Computed properties of BaTiP2 (P4/nmm)

BaTiP2 was built from BaTiN2 (P4/nmm; itself a constructed crystal) by replacing N by P.

We optimised the atoms and lattice with plane-wave PBEsol in Quantum ESPRESSO, keeping the symmetry. For comparison we relaxed it with the machine-learned potential PET-OMat-S and r2SCAN (VASP).

Computing times, on virtual CPUs of a shared Intel Xeon server
Method | k-points | One run
PBEsol (Quantum ESPRESSO) | 8×8×5 | 1.7 min on 8 CPUs
r2SCAN (VASP) | 8×8×5 | not given
HSEsol (VASP) | 8×8×4 | not given
HSE06 (VASP) | 8×8×4 | not given
PET-OMat-S | n/a | under 1 s on 1 CPU
PBEsol+DMFT (w2dynamics) | 8×8×4 | not given
One run is the wall time to compute the 8-atom cell from scratch, at fixed geometry with those k-points, plus any analysis of its bands, orbitals and charges, which differs between methods. HSEsol (VASP) takes its exact exchange from every second k-point along each axis. HSE06 (VASP) takes its exact exchange from every second k-point along each axis. DMFT's k-points and times are for primitive cells, which can have fewer atoms, and one run covers its bands and all the iterations of its loop.

The formation energy's elemental references include orthorhombic P. The density of states is a broadened average over interpolated bands, and can be 20% or more from the value at the Fermi level itself.

The crystal is tetragonal (P4/nmm). Its primitive cell in POSCAR format:
BaTiP2
1.0
4.6831 0 0
0 4.6831 0
0 0 8.9657
P Ti Ba
4 2 2
Direct
0 0 0
0.5 0.5 0
0.5 0 0.6697
0 0.5 0.3303
0.5 0 0.9224
0 0.5 0.0776
0.5 0 0.3141
0 0.5 0.6859

Property | PBEsol | PET-OMat-S | r2SCAN
Formation energy (eV/atom) | −1.082 | −1.057 | −1.256
Volume per atom (Å³) | 24.58 | 25.83 | 25.64
Density of states at E_F (states/eV per atom) | 0.12 | n/a | 0.09

It has no band gap in PBEsol, and the states at the Fermi level are mainly P p and Ti d. It has none in HSEsol or HSE06 either. Dynamical mean-field theory (PBEsol+DMFT in w2dynamics; U = 3.7 eV and J = 0.57 eV on Ti d; a static U of 2 eV on P p) describes the paramagnet at 600 K. Such results depend on U and J, and some true Mott insulators stay metals. The paramagnet is a Fermi liquid. It has a mass enhancement of 1.0 and no large unscreened d moment.

At 0 K, PET-OMat-S finds almost no stiffness against one strain.